Relaxed structures: F-43m BP(100) on P4/nmm NdOCl(001)

8 cells of BP(100) on 5 of NdOCl(001), with [001] along [120]; the film is strained by −0.4% and −0.4% in the plane and +0.3% along its normal. The learned potential PET-MAD placed the film on the substrate, for up to three pairs of terminations. DFT then relaxed up to 6 Å on each side of the interface, with the rest of the substrate held and the rest of the film rigid, and the same atoms of each slab alone.

The interface (80 B, 30 Cl, 30 Nd, 30 O and 80 P atoms), relaxed in r2SCAN+rVV10:
250
Lattice="4.0312 8.0624 0 -8.0624 4.0312 0 0 0 60.48" pbc="T T F"
Cl -6.047 4.033 7.887
Cl -2.016 4.033 7.887
Cl 2.015 4.033 7.887
Cl -2.016 8.064 7.887
Cl 2.015 8.064 7.887
Nd -4.029 2.016 9.325
Nd 0.002 2.016 9.325
Nd -4.029 6.047 9.325
Nd 0.002 6.047 9.325
Nd -4.029 10.078 9.325
O -2.011 2.016 10.568
O -8.057 4.032 10.57
O -4.026 4.032 10.57
O 0.005 4.032 10.57
O -6.042 6.048 10.568
O -2.011 6.048 10.568
O 2.02 6.048 10.568
O -4.026 8.064 10.57
O 0.005 8.064 10.57
O -2.011 10.079 10.568
Nd -6.044 4.033 11.807
Nd -2.013 4.033 11.807
Nd -6.044 8.064 11.807
Nd -2.013 8.064 11.807
Nd 2.018 8.064 11.807
Cl -4.031 2.016 13.199
Cl 0 2.016 13.199
Cl -4.031 6.047 13.199
Cl 0 6.047 13.199
Cl -4.031 10.078 13.199
Cl -6.047 4.031 14.932
Cl -2.016 4.031 14.932
Cl 2.016 4.031 14.932
Cl -2.016 8.062 14.932
Cl 2.016 8.062 14.932
Nd -4.031 2.016 16.262
Nd 0 2.016 16.262
Nd -4.031 6.047 16.262
Nd 0 6.047 16.262
Nd -4.031 10.078 16.262
O 0 0 17.448
O -2.016 2.016 17.448
O -4.031 4.031 17.448
O 0 4.031 17.448
O -6.047 6.047 17.448
O -2.016 6.047 17.448
O 2.016 6.047 17.448
O -4.031 8.062 17.448
O 0 8.062 17.448
O -2.016 10.078 17.448
Nd -6.047 4.031 18.634
Nd -2.016 4.031 18.634
Nd 2.016 4.031 18.634
Nd -2.016 8.062 18.634
Nd 2.016 8.062 18.634
Cl -4.031 2.016 19.965
Cl 0 2.016 19.965
Cl -4.031 6.047 19.965
Cl 0 6.047 19.965
Cl -4.031 10.078 19.965
Cl -6.047 4.031 21.697
Cl -2.016 4.031 21.697
Cl 2.016 4.031 21.697
Cl -2.016 8.062 21.697
Cl 2.016 8.062 21.697
Nd -0.002 2.009 23.034
Nd -4.03 6.05 23.034
Nd -0.005 6.045 23.039
Nd -4.032 10.076 23.032
Nd 0.003 10.075 23.04
O -2.012 2.012 24.228
O -4.028 4.035 24.219
O -0.005 4.023 24.219
O -6.048 6.045 24.215
O -2.02 6.046 24.229
O 2.015 6.046 24.216
O -4.029 8.064 24.222
O -0.001 8.06 24.219
O 4.028 8.057 24.222
O -2.017 10.074 24.216
Nd -6.048 4.024 25.397
Nd -2.016 4.029 25.406
Nd 2.016 4.034 25.397
Nd -2.01 8.066 25.42
Nd 2.009 8.055 25.419
Cl 0.03 1.968 26.811
Cl 0.005 6.03 26.778
Cl -4.066 6.087 26.809
Cl -4.032 10.078 26.823
Cl -0.007 10.08 26.778
P -0.224 3.545 29.529
P -3.931 4.469 29.532
P 1.85 7.521 29.494
P -1.971 8.559 29.491
B 0.895 6.66 30.831
B -1.02 9.418 30.831
B -1.121 2.631 30.856
B 1.051 3.365 30.865
B -5.21 4.649 30.866
B -3.032 5.384 30.855
B 3.096 7.4 30.865
B -3.217 8.677 30.863
P -2.077 4.007 31.84
P -0.062 8.04 31.81
P -0.972 1 31.865
P -5.186 2.982 31.866
P 1.03 5.032 31.865
P -6.11 6.024 31.893
P -3.181 7.015 31.864
P -4.092 10.054 31.905
B -3.605 3.467 32.992
B -0.549 4.548 32.993
B -1.591 7.509 32.977
B 1.468 8.569 32.977
B 0.487 1.439 33.07
B 2.498 5.47 33.069
B -4.641 6.575 33.068
B -2.621 10.607 33.07
P -3.084 1.988 34.146
P -0.049 3.009 34.14
P -4.106 5.005 34.14
P -1.071 6.027 34.146
P 1.964 7.038 34.138
P -2.087 9.039 34.138
P -7.115 4.008 34.232
P -5.102 8.038 34.231
B -1.567 2.499 35.284
B 1.439 3.503 35.318
B -5.593 4.512 35.318
B -2.588 5.516 35.283
B 0.447 6.533 35.284
B 3.453 7.534 35.315
B -3.577 8.543 35.315
B -0.57 9.543 35.284
P -1.069 0.984 36.435
P -5.101 2.999 36.435
P -2.077 4.007 36.435
P 0.946 5.015 36.435
P -6.108 6.023 36.435
P -3.085 7.031 36.435
P -0.062 8.038 36.435
P -4.093 10.054 36.435
B 0.442 1.488 37.57
B -3.589 3.503 37.57
B -0.566 4.511 37.57
B 2.458 5.519 37.57
B -4.597 6.527 37.57
B -1.573 7.535 37.57
B 1.45 8.542 37.57
B -2.581 10.558 37.57
P -3.085 1.992 38.705
P -0.062 2.999 38.705
P -7.116 4.007 38.705
P -4.093 5.015 38.705
P -1.069 6.023 38.705
P 1.954 7.031 38.705
P -5.101 8.038 38.705
P -2.077 9.046 38.705
B -1.573 2.495 39.84
B 1.45 3.503 39.84
B -5.604 4.511 39.84
B -2.581 5.519 39.84
B 0.442 6.527 39.84
B 3.466 7.535 39.84
B -3.589 8.542 39.84
B -0.566 9.55 39.84
P -1.069 0.984 40.975
P -5.101 2.999 40.975
P -2.077 4.007 40.975
P 0.946 5.015 40.975
P -6.108 6.023 40.975
P -3.085 7.031 40.975
P -0.062 8.038 40.975
P -4.093 10.054 40.975
B 0.442 1.488 42.11
B -3.589 3.503 42.11
B -0.566 4.511 42.11
B 2.458 5.519 42.11
B -4.597 6.527 42.11
B -1.573 7.535 42.11
B 1.45 8.542 42.11
B -2.581 10.558 42.11
P -3.085 1.992 43.245
P -0.062 2.999 43.245
P -7.116 4.007 43.245
P -4.093 5.015 43.245
P -1.069 6.023 43.245
P 1.954 7.031 43.245
P -5.101 8.038 43.245
P -2.077 9.046 43.245
B -1.573 2.495 44.38
B 1.45 3.503 44.38
B -5.604 4.511 44.38
B -2.581 5.519 44.38
B 0.442 6.527 44.38
B 3.466 7.535 44.38
B -3.589 8.542 44.38
B -0.566 9.55 44.38
P -1.069 0.984 45.515
P -5.101 2.999 45.515
P -2.077 4.007 45.515
P 0.946 5.015 45.515
P -6.108 6.023 45.515
P -3.085 7.031 45.515
P -0.062 8.038 45.515
P -4.093 10.054 45.515
B 0.442 1.488 46.65
B -3.589 3.503 46.65
B -0.566 4.511 46.65
B 2.458 5.519 46.65
B -4.597 6.527 46.65
B -1.573 7.535 46.65
B 1.45 8.542 46.65
B -2.581 10.558 46.65
P -3.085 1.992 47.803
P -0.062 3 47.764
P -7.116 4.008 47.803
P -4.093 5.016 47.764
P -1.069 6.024 47.803
P 1.954 7.031 47.764
P -5.1 8.039 47.803
P -2.078 9.047 47.764
B -1.531 2.51 48.917
B 1.408 3.489 48.918
B -5.562 4.526 48.917
B -2.623 5.505 48.918
B 0.484 6.541 48.917
B 3.424 7.521 48.918
B -3.547 8.557 48.917
B -0.608 9.536 48.918
P -1.071 0.986 50.076
P -5.103 3.001 50.076
P -2.078 4.007 50.075
P 0.944 5.017 50.076
P -6.109 6.023 50.075
P -3.087 7.032 50.076
P -0.062 8.039 50.075
P -4.094 10.054 50.075
B -3.439 3.055 51.055
B -0.717 4.963 51.055
B -7.471 5.071 51.055
B -4.748 6.979 51.055
B -1.424 7.086 51.055
B 1.299 8.994 51.055
B -5.455 9.102 51.055
B -2.732 11.01 51.055
P -3.104 1.989 52.532
P -7.135 4.005 52.532
P -1.088 6.021 52.532
P -5.119 8.036 52.532

The strained slab of F-43m BP(100) alone (80 B and 80 P atoms), relaxed in r2SCAN+rVV10:
160
Lattice="4.0312 8.0624 0 -8.0624 4.0312 0 0 0 38.4" pbc="T T F"
P -0.066 3.002 7.593
P -4.096 5.016 7.592
P 1.948 7.035 7.592
P -2.084 9.056 7.592
B -1.089 2.652 9.114
B 0.963 3.336 9.114
B -5.119 4.668 9.113
B -3.069 5.352 9.114
B 0.927 6.683 9.114
B 2.978 7.367 9.113
B -3.104 8.699 9.114
B -1.053 9.382 9.113
P -1.07 0.978 10.099
P -5.1 2.994 10.099
P -2.08 4.001 10.099
P 0.946 5.009 10.099
P -6.111 6.017 10.099
P -3.085 7.025 10.099
P -0.065 8.031 10.099
P -4.096 10.048 10.099
B 0.454 1.443 11.252
B -3.577 3.459 11.252
B -0.58 4.544 11.251
B 2.469 5.474 11.253
B -4.611 6.56 11.251
B -1.562 7.489 11.253
B 1.435 8.575 11.251
B -2.596 10.591 11.251
P -3.086 1.986 12.416
P -0.063 2.994 12.366
P -7.117 4.001 12.417
P -4.094 5.01 12.366
P -1.071 6.016 12.417
P 1.952 7.025 12.366
P -5.102 8.032 12.417
P -2.079 9.041 12.366
B -1.565 2.493 13.525
B 1.439 3.494 13.525
B -5.596 4.508 13.525
B -2.592 5.51 13.525
B 0.45 6.524 13.525
B 3.455 7.525 13.524
B -3.581 8.539 13.525
B -0.576 9.541 13.525
P -1.071 0.978 14.66
P -5.102 2.993 14.66
P -2.078 4.001 14.66
P 0.945 5.009 14.66
P -6.109 6.017 14.66
P -3.086 7.025 14.66
P -0.063 8.032 14.66
P -4.094 10.048 14.66
B 0.441 1.482 15.795
B -3.59 3.497 15.795
B -0.567 4.505 15.795
B 2.457 5.513 15.795
B -4.598 6.521 15.795
B -1.574 7.528 15.795
B 1.449 8.536 15.795
B -2.582 10.552 15.795
P -3.086 1.986 16.93
P -0.063 2.993 16.93
P -7.117 4.001 16.93
P -4.094 5.009 16.93
P -1.071 6.017 16.93
P 1.953 7.025 16.93
P -5.102 8.032 16.93
P -2.078 9.04 16.93
B -1.574 2.49 18.065
B 1.449 3.497 18.065
B -5.606 4.505 18.065
B -2.582 5.513 18.065
B 0.441 6.521 18.065
B 3.465 7.529 18.065
B -3.59 8.536 18.065
B -0.567 9.544 18.065
P -1.071 0.978 19.2
P -5.102 2.993 19.2
P -2.078 4.001 19.2
P 0.945 5.009 19.2
P -6.109 6.017 19.2
P -3.086 7.025 19.2
P -0.063 8.032 19.2
P -4.094 10.048 19.2
B 0.441 1.482 20.335
B -3.59 3.497 20.335
B -0.567 4.505 20.335
B 2.457 5.513 20.335
B -4.598 6.521 20.335
B -1.574 7.528 20.335
B 1.449 8.536 20.335
B -2.582 10.552 20.335
P -3.086 1.986 21.47
P -0.063 2.993 21.47
P -7.117 4.001 21.47
P -4.094 5.009 21.47
P -1.071 6.017 21.47
P 1.953 7.025 21.47
P -5.102 8.032 21.47
P -2.078 9.04 21.47
B -1.574 2.49 22.605
B 1.449 3.497 22.605
B -5.606 4.505 22.605
B -2.582 5.513 22.605
B 0.441 6.521 22.605
B 3.465 7.529 22.605
B -3.59 8.536 22.605
B -0.567 9.544 22.605
P -1.071 0.978 23.74
P -5.102 2.993 23.74
P -2.078 4.001 23.74
P 0.945 5.009 23.74
P -6.109 6.017 23.74
P -3.086 7.025 23.74
P -0.063 8.032 23.74
P -4.094 10.048 23.74
B 0.441 1.482 24.875
B -3.59 3.497 24.875
B -0.567 4.505 24.875
B 2.457 5.513 24.875
B -4.598 6.521 24.875
B -1.574 7.528 24.875
B 1.449 8.536 24.875
B -2.582 10.552 24.875
P -3.086 1.986 26.028
P -0.063 2.994 25.989
P -7.117 4.002 26.028
P -4.094 5.01 25.989
P -1.07 6.018 26.028
P 1.952 7.025 25.989
P -5.102 8.033 26.028
P -2.079 9.041 25.989
B -1.532 2.504 27.142
B 1.407 3.483 27.143
B -5.564 4.52 27.142
B -2.624 5.499 27.143
B 0.483 6.535 27.142
B 3.423 7.515 27.143
B -3.548 8.551 27.142
B -0.609 9.53 27.143
P -1.073 0.98 28.301
P -5.104 2.995 28.301
P -2.079 4.002 28.3
P 0.943 5.011 28.301
P -6.11 6.017 28.3
P -3.088 7.027 28.301
P -0.064 8.033 28.3
P -4.095 10.048 28.3
B -3.441 3.049 29.28
B -0.718 4.957 29.28
B -7.472 5.065 29.28
B -4.749 6.973 29.28
B -1.425 7.08 29.28
B 1.298 8.988 29.28
B -5.456 9.096 29.28
B -2.733 11.004 29.28
P -3.105 1.983 30.757
P -7.136 3.999 30.757
P -1.089 6.015 30.757
P -5.12 8.03 30.757

The interface (80 B, 30 Cl, 30 Nd, 30 O and 80 P atoms), relaxed in r2SCAN+rVV10:
250
Lattice="4.0312 8.0624 0 -8.0624 4.0312 0 0 0 56" pbc="T T F"
Cl -6.047 4.033 6.669
Cl -2.016 4.033 6.669
Cl 2.015 4.033 6.669
Cl -2.016 8.064 6.669
Cl 2.015 8.064 6.669
Nd -4.029 2.016 8.107
Nd 0.002 2.016 8.107
Nd -4.029 6.047 8.107
Nd 0.002 6.047 8.107
Nd -4.029 10.078 8.107
O -2.011 2.016 9.35
O -6.042 6.048 9.35
O -2.011 6.048 9.35
O 2.02 6.048 9.35
O -2.011 10.079 9.35
O -8.057 4.032 9.352
O -4.026 4.032 9.352
O 0.005 4.032 9.352
O -4.026 8.064 9.352
O 0.005 8.064 9.352
Nd -6.044 4.033 10.589
Nd -2.013 4.033 10.589
Nd -6.044 8.064 10.589
Nd -2.013 8.064 10.589
Nd 2.018 8.064 10.589
Cl -4.031 2.016 11.981
Cl 0 2.016 11.981
Cl -4.031 6.047 11.981
Cl 0 6.047 11.981
Cl -4.031 10.078 11.981
Cl -6.047 4.031 13.714
Cl -2.016 4.031 13.714
Cl 2.016 4.031 13.714
Cl -2.016 8.062 13.714
Cl 2.016 8.062 13.714
Nd -4.031 2.016 15.044
Nd 0 2.016 15.044
Nd -4.031 6.047 15.044
Nd 0 6.047 15.044
Nd -4.031 10.078 15.044
O 0 0 16.23
O -2.016 2.016 16.23
O -4.031 4.031 16.23
O 0 4.031 16.23
O -6.047 6.047 16.23
O -2.016 6.047 16.23
O 2.016 6.047 16.23
O -4.031 8.062 16.23
O 0 8.062 16.23
O -2.016 10.078 16.23
Nd -6.047 4.031 17.416
Nd -2.016 4.031 17.416
Nd 2.016 4.031 17.416
Nd -2.016 8.062 17.416
Nd 2.016 8.062 17.416
Cl -4.031 2.016 18.746
Cl 0 2.016 18.746
Cl -4.031 6.047 18.746
Cl 0 6.047 18.746
Cl -4.031 10.078 18.746
Cl -6.047 4.031 20.479
Cl -2.016 4.031 20.479
Cl 2.016 4.031 20.479
Cl -2.016 8.062 20.479
Cl 2.016 8.062 20.479
Nd -4.014 2.03 21.822
Nd -0.009 1.999 21.824
Nd 0.009 6.017 21.817
Nd -4.034 6.068 21.808
Nd -4.007 10.108 21.799
O 0.006 8.062 22.94
O -1.992 2.003 23.042
O -4.032 4.049 22.973
O 0.013 3.991 23.021
O -6.064 6.046 22.998
O -2.017 6.065 22.967
O 2.059 6.055 22.977
O -4.021 8.106 22.989
O -2.021 10.084 23.026
O -8.046 4.03 23.091
Nd -5.978 4.043 24.203
Nd -2.037 4.068 24.228
Nd -1.987 8.039 24.153
Nd -6.036 8.069 24.158
Nd 1.971 8.052 24.182
Cl 0.107 6.062 25.342
Cl -4.147 6.174 25.439
Cl -0.017 10.038 25.441
Cl 0.137 1.772 25.849
Cl -4.049 10.069 25.773
B -2.453 3.983 27.005
B -7.075 5.929 27.624
B -4.728 9.897 27.639
P -6.332 4.339 28.226
B -0.892 7.919 28.236
P 0.731 3.568 28.342
P 2.596 7.475 28.271
P -1.433 9.592 28.336
P -0.315 6.266 28.424
P -4.318 8.23 28.381
P -2.448 2.761 28.535
P -3.197 4.976 28.536
B -0.782 2.929 29.54
B -4.903 4.823 29.529
B -3.861 11.926 29.451
B -1.821 5.851 29.622
B 1.214 6.89 29.562
B -5.843 7.902 29.581
B -2.858 8.892 29.572
B 0.132 9.96 29.562
P -0.323 1.353 30.618
P -4.42 3.359 30.73
P 1.707 5.382 30.701
P -5.348 6.374 30.668
P -2.365 7.377 30.703
P 0.703 8.422 30.662
P -3.365 10.43 30.657
P -1.29 4.376 30.752
B -2.856 3.865 31.829
B -6.874 5.871 31.794
B -3.861 6.884 31.836
B -0.824 7.904 31.808
B 2.204 8.925 31.803
B -4.859 9.931 31.824
B -1.875 10.918 31.848
B 0.209 4.888 31.863
P -2.34 2.358 32.957
P 0.691 3.354 32.957
P -6.385 4.377 32.961
P -3.35 5.381 32.966
P -0.321 6.399 32.965
P 2.699 7.409 32.952
P -4.359 8.409 32.958
P -1.341 9.407 32.958
B -0.83 2.863 34.095
B -4.862 4.879 34.095
B -1.838 5.886 34.095
B 1.185 6.894 34.095
B -5.869 7.902 34.095
B -2.846 8.91 34.095
B 0.177 9.918 34.095
B -3.854 11.933 34.095
P -0.327 1.351 35.23
P -4.358 3.367 35.23
P -1.334 4.375 35.23
P 1.689 5.383 35.23
P -5.365 6.39 35.23
P -2.342 7.398 35.23
P 0.681 8.406 35.23
P -3.35 10.421 35.23
B -2.846 3.871 36.365
B 0.177 4.879 36.365
B -6.877 5.886 36.365
B -3.854 6.894 36.365
B -0.83 7.902 36.365
B 2.193 8.91 36.365
B -4.862 9.918 36.365
B -1.838 10.925 36.365
P -2.342 2.359 37.5
P 0.681 3.367 37.5
P -6.373 4.375 37.5
P -3.35 5.383 37.5
P -0.327 6.39 37.5
P 2.697 7.398 37.5
P -4.358 8.406 37.5
P -1.334 9.414 37.5
B -0.83 2.863 38.635
B -4.862 4.879 38.635
B -1.838 5.886 38.635
B 1.185 6.894 38.635
B -5.869 7.902 38.635
B -2.846 8.91 38.635
B 0.177 9.918 38.635
B -3.854 11.933 38.635
P -0.327 1.351 39.77
P -4.358 3.367 39.77
P -1.334 4.375 39.77
P 1.689 5.383 39.77
P -5.365 6.39 39.77
P -2.342 7.398 39.77
P 0.681 8.406 39.77
P -3.35 10.421 39.77
B -2.846 3.871 40.905
B 0.177 4.879 40.905
B -6.877 5.886 40.905
B -3.854 6.894 40.905
B -0.83 7.902 40.905
B 2.193 8.91 40.905
B -4.862 9.918 40.905
B -1.838 10.925 40.905
P -2.342 2.359 42.04
P 0.681 3.367 42.04
P -6.373 4.375 42.04
P -3.35 5.383 42.04
P -0.327 6.39 42.04
P 2.697 7.398 42.04
P -4.358 8.406 42.04
P -1.334 9.414 42.04
B -0.83 2.863 43.175
B -4.862 4.879 43.175
B -1.838 5.886 43.175
B 1.185 6.894 43.175
B -5.869 7.902 43.175
B -2.846 8.91 43.175
B 0.177 9.918 43.175
B -3.854 11.933 43.175
P -0.327 1.351 44.31
P -4.358 3.367 44.31
P -1.334 4.375 44.31
P 1.689 5.383 44.31
P -5.365 6.39 44.31
P -2.342 7.398 44.31
P 0.681 8.406 44.31
P -3.35 10.421 44.31
B -2.847 3.872 45.443
B 0.177 4.879 45.442
B -6.878 5.888 45.443
B -3.854 6.895 45.442
B -0.831 7.904 45.443
B 2.193 8.91 45.442
B -4.862 9.919 45.443
B -1.838 10.926 45.442
P -2.342 2.364 46.571
P 0.682 3.367 46.573
P -6.373 4.379 46.571
P -3.349 5.383 46.573
P -0.326 6.395 46.571
P 2.698 7.398 46.573
P -4.358 8.411 46.571
P -1.333 9.414 46.573
B -0.83 2.864 47.719
B -4.861 4.88 47.719
B -1.838 5.89 47.72
B 1.185 6.895 47.719
B -5.87 7.906 47.72
B -2.846 8.911 47.719
B 0.177 9.922 47.72
B -3.854 11.937 47.72
P -0.183 1.402 48.919
P -4.214 3.418 48.919
P -1.473 4.331 48.911
P 1.833 5.433 48.919
P -5.504 6.346 48.911
P -2.199 7.449 48.919
P 0.543 8.362 48.911
P -3.488 10.377 48.911
B 0.179 4.884 49.199
B -3.853 6.899 49.199
B 2.194 8.915 49.199
B -1.837 10.931 49.199

The strained slab of F-43m BP(100) alone (80 B and 80 P atoms), relaxed in r2SCAN+rVV10:
160
Lattice="4.0312 8.0624 0 -8.0624 4.0312 0 0 0 34.56" pbc="T T F"
B -2.811 3.887 6.779
B -6.842 5.902 6.779
B -0.795 7.918 6.779
B -4.826 9.933 6.779
P -2.257 2.227 6.956
P 0.667 3.531 6.957
P -6.288 4.243 6.956
P -3.364 5.547 6.957
P -0.242 6.259 6.956
P 2.683 7.563 6.957
P -4.273 8.274 6.956
P -1.348 9.579 6.958
B -0.796 2.883 8.198
B -4.827 4.898 8.198
B -1.804 5.906 8.198
B 1.219 6.914 8.198
B -5.835 7.922 8.198
B -2.812 8.93 8.198
B 0.212 9.938 8.198
B -3.819 11.953 8.198
P -0.296 1.37 9.33
P -4.327 3.385 9.33
P -1.296 4.396 9.329
P 1.719 5.401 9.33
P -5.327 6.412 9.329
P -2.312 7.417 9.33
P 0.719 8.427 9.33
P -3.312 10.443 9.33
B -2.811 3.891 10.464
B 0.211 4.898 10.47
B -6.843 5.906 10.464
B -3.82 6.914 10.47
B -0.796 7.922 10.464
B 2.227 8.93 10.47
B -4.828 9.938 10.465
B -1.804 10.945 10.47
P -2.308 2.379 11.601
P 0.716 3.386 11.601
P -6.339 4.395 11.601
P -3.315 5.402 11.601
P -0.292 6.411 11.601
P 2.732 7.418 11.601
P -4.323 8.426 11.601
P -1.299 9.433 11.601
B -0.796 2.883 12.737
B -4.827 4.899 12.737
B -1.804 5.907 12.737
B 1.22 6.914 12.737
B -5.835 7.922 12.737
B -2.811 8.93 12.737
B 0.212 9.938 12.737
B -3.819 11.953 12.737
P -0.292 1.371 13.872
P -4.323 3.387 13.872
P -1.3 4.395 13.872
P 1.724 5.403 13.872
P -5.331 6.41 13.872
P -2.307 7.418 13.872
P 0.716 8.426 13.872
P -3.315 10.442 13.872
B -2.811 3.891 15.007
B 0.212 4.899 15.007
B -6.843 5.907 15.007
B -3.819 6.914 15.007
B -0.796 7.922 15.007
B 2.228 8.93 15.007
B -4.827 9.938 15.007
B -1.803 10.945 15.007
P -2.307 2.379 16.142
P 0.716 3.387 16.142
P -6.339 4.395 16.142
P -3.315 5.403 16.142
P -0.292 6.41 16.142
P 2.731 7.418 16.142
P -4.323 8.426 16.142
P -1.3 9.434 16.142
B -0.796 2.883 17.277
B -4.827 4.899 17.277
B -1.804 5.907 17.277
B 1.22 6.914 17.277
B -5.835 7.922 17.277
B -2.811 8.93 17.277
B 0.212 9.938 17.277
B -3.819 11.953 17.277
P -0.292 1.371 18.412
P -4.323 3.387 18.412
P -1.3 4.395 18.412
P 1.724 5.403 18.412
P -5.331 6.41 18.412
P -2.307 7.418 18.412
P 0.716 8.426 18.412
P -3.315 10.442 18.412
B -2.811 3.891 19.547
B 0.212 4.899 19.547
B -6.843 5.907 19.547
B -3.819 6.914 19.547
B -0.796 7.922 19.547
B 2.228 8.93 19.547
B -4.827 9.938 19.547
B -1.803 10.945 19.547
P -2.307 2.379 20.682
P 0.716 3.387 20.682
P -6.339 4.395 20.682
P -3.315 5.403 20.682
P -0.292 6.41 20.682
P 2.731 7.418 20.682
P -4.323 8.426 20.682
P -1.3 9.434 20.682
B -0.796 2.883 21.817
B -4.827 4.899 21.817
B -1.804 5.907 21.817
B 1.22 6.914 21.817
B -5.835 7.922 21.817
B -2.811 8.93 21.817
B 0.212 9.938 21.817
B -3.819 11.953 21.817
P -0.292 1.371 22.952
P -4.323 3.387 22.952
P -1.3 4.395 22.952
P 1.724 5.403 22.952
P -5.331 6.41 22.952
P -2.307 7.418 22.952
P 0.716 8.426 22.952
P -3.315 10.442 22.952
B -2.812 3.892 24.085
B 0.212 4.899 24.084
B -6.843 5.908 24.085
B -3.819 6.915 24.084
B -0.796 7.924 24.085
B 2.228 8.931 24.084
B -4.828 9.939 24.085
B -1.804 10.946 24.084
P -2.307 2.384 25.213
P 0.717 3.387 25.215
P -6.339 4.399 25.213
P -3.314 5.403 25.215
P -0.292 6.415 25.213
P 2.733 7.418 25.215
P -4.323 8.431 25.213
P -1.299 9.434 25.215
B -0.796 2.884 26.361
B -4.827 4.9 26.361
B -1.804 5.91 26.361
B 1.22 6.915 26.361
B -5.835 7.926 26.361
B -2.811 8.931 26.361
B 0.212 9.942 26.361
B -3.819 11.957 26.361
P -0.149 1.422 27.561
P -4.18 3.438 27.561
P -1.438 4.351 27.553
P 1.867 5.453 27.561
P -5.469 6.366 27.553
P -2.164 7.469 27.561
P 0.577 8.382 27.553
P -3.454 10.397 27.553
B 0.213 4.904 27.841
B -3.818 6.919 27.841
B 2.229 8.935 27.841
B -1.802 10.951 27.841
